Relaxed structures: I4/mcm Ta2B(101) on P-3m1 TiSe2(0001)

6 cells of Ta2B(101) on 12 of TiSe2(0001), with [1-3-1] along [5-4-10]; the film is strained by +2.7% and −2.5% in the plane and +0.1% along its normal. The learned potential PET-MAD placed the film on the substrate, for up to three pairs of terminations. DFT then relaxed up to 6 Å on each side of the interface, with the rest of the substrate held and the rest of the film rigid, and the same atoms of each slab alone.

The interface (42 B, 48 Se, 84 Ta and 24 Ti atoms), relaxed in r2SCAN+rVV10:
198
Lattice="-1.7731 9.2132 0 -14.1846 0 0 0 0 35.84" pbc="T T F"
Se -12.414 1.024 6.552
Se -8.868 1.024 6.552
Se -5.322 1.024 6.552
Se -1.775 1.024 6.552
Se -14.187 4.095 6.552
Se -10.641 4.095 6.552
Se -7.095 4.095 6.552
Se -3.548 4.095 6.552
Se -12.414 7.166 6.552
Se -8.868 7.166 6.552
Se -5.322 7.166 6.552
Se -1.775 7.166 6.552
Ti -12.42 3.06 8.07
Ti -8.874 3.06 8.07
Ti -5.327 3.06 8.07
Ti -1.781 3.06 8.07
Ti -14.193 6.131 8.07
Ti -10.647 6.131 8.07
Ti -7.101 6.131 8.07
Ti -3.554 6.131 8.07
Ti -12.42 9.202 8.07
Ti -8.874 9.202 8.07
Ti -5.327 9.202 8.07
Ti -1.781 9.202 8.07
Se -14.188 2.05 9.591
Se -10.642 2.05 9.591
Se -7.095 2.05 9.591
Se -3.549 2.05 9.591
Se -12.415 5.121 9.591
Se -8.868 5.121 9.591
Se -5.322 5.121 9.591
Se -1.776 5.121 9.591
Se -14.188 8.192 9.591
Se -10.641 8.192 9.591
Se -7.095 8.192 9.591
Se -3.549 8.192 9.591
Se -10.671 4.067 12.538
Se -12.382 7.207 12.518
Se -8.762 0.982 12.585
Se -12.471 1.117 12.608
Se -14.212 3.962 12.629
Se -7.083 4.032 12.563
Se -3.611 3.98 12.605
Se -8.831 7.188 12.609
Se -1.803 7.15 12.57
Se -5.319 0.918 12.724
Se -1.907 1.01 12.673
Se -5.409 7.163 12.672
Ti -14.087 6.032 13.896
Ti -0.07 0.038 14.006
Ti -10.622 0.143 13.974
Ti -8.886 3.079 13.976
Ti -10.598 6.103 13.993
Ti -3.621 6.064 13.961
Ti -7.196 6.01 14.118
Ti -5.395 2.957 14.17
Ti -1.863 3.027 14.178
Ti -12.309 3.134 14.235
Ti -8.847 9.149 14.235
Ti -5.346 9.141 14.298
Se -14.169 8.149 15.359
Se -5.31 5.077 15.549
Se -8.966 5.021 15.639
Se -1.778 5.23 15.569
Se -10.81 8.086 15.629
Se -10.549 2.02 15.714
Se -12.422 5.242 15.706
Se -3.372 8.064 15.702
Se -3.594 2.041 15.809
Se -14.173 2.107 15.8
Se -7.267 2.025 15.864
Se -7.118 8.039 15.96
Ta -10.839 4.039 17.584
Ta -9.294 8.726 17.603
Ta -1.459 3.863 17.717
Ta -6.162 3.959 17.692
Ta -4.873 8.588 17.714
Ta -14.221 8.496 17.82
Ta -2.487 6.602 18.14
Ta -8.706 2.032 18.232
Ta -12.007 6.619 18.221
Ta -13.496 1.975 18.342
B -14.477 5.979 18.334
B -9.793 5.959 18.33
B -5.05 5.997 18.34
Ta -7.245 6.674 18.292
B -11.322 1.259 18.357
B -1.788 1.292 18.39
B -6.446 1.382 18.428
Ta -3.971 2.063 18.371
Ta -13.243 4.465 19.55
Ta -8.518 4.487 19.538
Ta -3.77 4.52 19.549
Ta -2.318 9.038 19.594
Ta -11.775 9.086 19.563
Ta -7.029 9.104 19.625
B -10.788 5.235 19.722
B -6.05 5.24 19.739
B -1.314 5.218 19.714
B -12.284 0.591 19.845
B -7.53 0.646 19.759
B -2.804 0.605 19.796
Ta -11.072 2.72 20.136
Ta -9.611 7.351 20.14
Ta -1.612 2.702 20.22
Ta -6.345 2.752 20.207
Ta -14.323 7.291 20.249
Ta -4.859 7.332 20.208
Ta -13.501 1.985 21.425
Ta -8.791 1.985 21.394
Ta -4.052 1.991 21.425
Ta -12.014 6.577 21.405
Ta -7.314 6.592 21.393
Ta -2.573 6.587 21.408
B -12.254 4.116 21.781
B -7.539 4.129 21.798
B -2.801 4.128 21.792
B -15.497 8.731 21.804
B -10.778 8.728 21.789
B -6.052 8.72 21.812
Ta -1.851 0.149 22.045
Ta -11.297 0.155 22.041
Ta -6.586 0.152 22.037
Ta -14.56 4.758 22.029
Ta -9.835 4.76 22.01
Ta -5.109 4.764 22.04
Ta -11.148 2.583 23.282
Ta -6.42 2.583 23.282
Ta -1.692 2.583 23.282
Ta -14.399 7.19 23.282
Ta -9.671 7.19 23.282
Ta -4.942 7.19 23.282
B -13.492 3.185 23.593
B -8.764 3.185 23.593
B -4.035 3.185 23.593
B -12.014 7.792 23.593
B -7.286 7.792 23.593
B -2.558 7.792 23.593
Ta -13.66 0.716 23.898
Ta -8.932 0.716 23.898
Ta -4.204 0.716 23.898
Ta -12.183 5.322 23.898
Ta -7.455 5.322 23.898
Ta -2.726 5.322 23.898
Ta -11.357 0.13 25.158
Ta -6.629 0.13 25.158
Ta -1.901 0.13 25.158
Ta -14.608 4.737 25.158
Ta -9.88 4.737 25.158
Ta -5.152 4.737 25.158
B -9.968 2.324 25.335
B -5.24 2.324 25.335
B -0.511 2.324 25.335
B -13.218 6.931 25.335
B -8.49 6.931 25.335
B -3.762 6.931 25.335
Ta -12.356 2.822 25.78
Ta -7.627 2.822 25.78
Ta -2.899 2.822 25.78
Ta -15.606 7.429 25.78
Ta -10.878 7.429 25.78
Ta -6.15 7.429 25.78
Ta -13.84 0.691 26.959
Ta -9.111 0.691 26.959
Ta -4.383 0.691 26.959
Ta -12.362 5.298 26.959
Ta -7.634 5.298 26.959
Ta -2.906 5.298 26.959
B -11.525 1.169 27.435
B -6.797 1.169 27.435
B -2.069 1.169 27.435
B -14.776 5.775 27.435
B -10.048 5.775 27.435
B -5.319 5.775 27.435
Ta -14.783 3.348 27.624
Ta -10.055 3.348 27.624
Ta -5.327 3.348 27.624
Ta -13.305 7.954 27.624
Ta -8.577 7.954 27.624
Ta -3.849 7.954 27.624
B -12.546 0.459 28.918
B -7.818 0.459 28.918
B -3.09 0.459 28.918
Ta -12.419 2.778 28.883
Ta -7.691 2.778 28.883
Ta -2.963 2.778 28.883
B -11.068 5.065 28.918
B -6.34 5.065 28.918
B -1.612 5.065 28.918
Ta -10.942 7.385 28.883
Ta -6.214 7.385 28.883
Ta -1.485 7.385 28.883
Ta -10.218 0.899 29.385
Ta -5.49 0.899 29.385
Ta -0.761 0.899 29.385
Ta -13.469 5.505 29.385
Ta -8.74 5.505 29.385
Ta -4.012 5.505 29.385

The strained slab of I4/mcm Ta2B(101) alone (42 B and 84 Ta atoms), relaxed in r2SCAN+rVV10:
126
Lattice="-1.7731 9.2132 0 -14.1846 0 0 0 0 25.6" pbc="T T F"
Ta -10.981 3.87 7.001
Ta -6.253 3.87 7.001
Ta -1.525 3.869 7.001
Ta -14.232 8.476 7.001
Ta -9.504 8.477 7.001
Ta -4.776 8.477 7.001
B -11.303 1.312 7.477
B -6.575 1.312 7.476
B -1.846 1.312 7.476
Ta -13.498 1.975 7.55
Ta -8.77 1.975 7.55
Ta -4.042 1.975 7.55
B -14.554 5.918 7.477
B -9.825 5.918 7.477
B -5.097 5.918 7.477
Ta -12.021 6.581 7.55
Ta -7.293 6.581 7.55
Ta -2.565 6.582 7.55
Ta -13.273 4.436 8.746
Ta -8.545 4.436 8.747
Ta -3.817 4.436 8.747
Ta -11.795 9.042 8.746
Ta -7.067 9.042 8.747
Ta -2.339 9.042 8.747
B -12.284 0.576 8.973
B -7.556 0.576 8.974
B -2.828 0.576 8.974
B -10.806 5.182 8.973
B -6.078 5.183 8.973
B -1.35 5.183 8.973
Ta -11.102 2.675 9.4
Ta -6.374 2.675 9.4
Ta -1.646 2.675 9.4
Ta -14.353 7.282 9.4
Ta -9.625 7.281 9.4
Ta -4.897 7.282 9.4
Ta -13.536 1.941 10.615
Ta -8.808 1.941 10.615
Ta -4.08 1.941 10.615
Ta -12.059 6.547 10.615
Ta -7.331 6.547 10.615
Ta -2.602 6.547 10.615
B -12.276 4.09 10.987
B -7.548 4.09 10.987
B -2.82 4.09 10.987
B -15.527 8.696 10.987
B -10.799 8.697 10.986
B -6.07 8.697 10.986
Ta -11.34 0.106 11.237
Ta -6.612 0.106 11.237
Ta -1.883 0.106 11.237
Ta -14.591 4.712 11.237
Ta -9.862 4.712 11.237
Ta -5.134 4.712 11.237
Ta -11.185 2.536 12.487
Ta -6.457 2.536 12.487
Ta -1.729 2.536 12.487
Ta -14.436 7.143 12.487
Ta -9.708 7.143 12.487
Ta -4.98 7.143 12.487
B -13.529 3.139 12.799
B -8.801 3.139 12.799
B -4.072 3.139 12.799
B -12.051 7.745 12.799
B -7.323 7.745 12.799
B -2.595 7.745 12.799
Ta -13.697 0.669 13.104
Ta -8.969 0.669 13.104
Ta -4.241 0.669 13.104
Ta -12.22 5.275 13.104
Ta -7.492 5.275 13.104
Ta -2.763 5.275 13.104
Ta -11.394 0.083 14.364
Ta -6.666 0.083 14.364
Ta -1.938 0.083 14.364
Ta -14.645 4.69 14.364
Ta -9.917 4.69 14.364
Ta -5.189 4.69 14.364
B -10.005 2.277 14.541
B -5.277 2.277 14.541
B -0.548 2.277 14.541
B -13.255 6.884 14.541
B -8.527 6.884 14.541
B -3.799 6.884 14.541
Ta -12.393 2.776 14.985
Ta -7.665 2.776 14.985
Ta -2.936 2.776 14.985
Ta -10.915 7.382 14.985
Ta -6.187 7.382 14.985
Ta -1.459 7.382 14.985
Ta -13.877 0.644 16.165
Ta -9.148 0.644 16.165
Ta -4.42 0.644 16.165
Ta -12.399 5.251 16.165
Ta -7.671 5.251 16.165
Ta -2.943 5.251 16.165
B -11.562 1.122 16.641
B -6.834 1.122 16.641
B -2.106 1.122 16.641
B -14.813 5.728 16.641
B -10.085 5.728 16.641
B -5.356 5.728 16.641
Ta -10.092 3.301 16.83
Ta -5.364 3.301 16.83
Ta -0.635 3.301 16.83
Ta -13.342 7.907 16.83
Ta -8.614 7.907 16.83
Ta -3.886 7.907 16.83
B -12.583 0.412 18.124
B -7.855 0.412 18.124
B -3.127 0.412 18.124
Ta -12.456 2.731 18.089
Ta -7.728 2.731 18.089
Ta -3 2.731 18.089
B -11.105 5.018 18.124
B -6.377 5.018 18.124
B -1.649 5.018 18.124
Ta -10.979 7.338 18.089
Ta -6.251 7.338 18.089
Ta -1.522 7.338 18.089
Ta -10.255 0.852 18.591
Ta -5.527 0.852 18.591
Ta -0.798 0.852 18.591
Ta -13.506 5.458 18.591
Ta -8.777 5.458 18.591
Ta -4.049 5.458 18.591
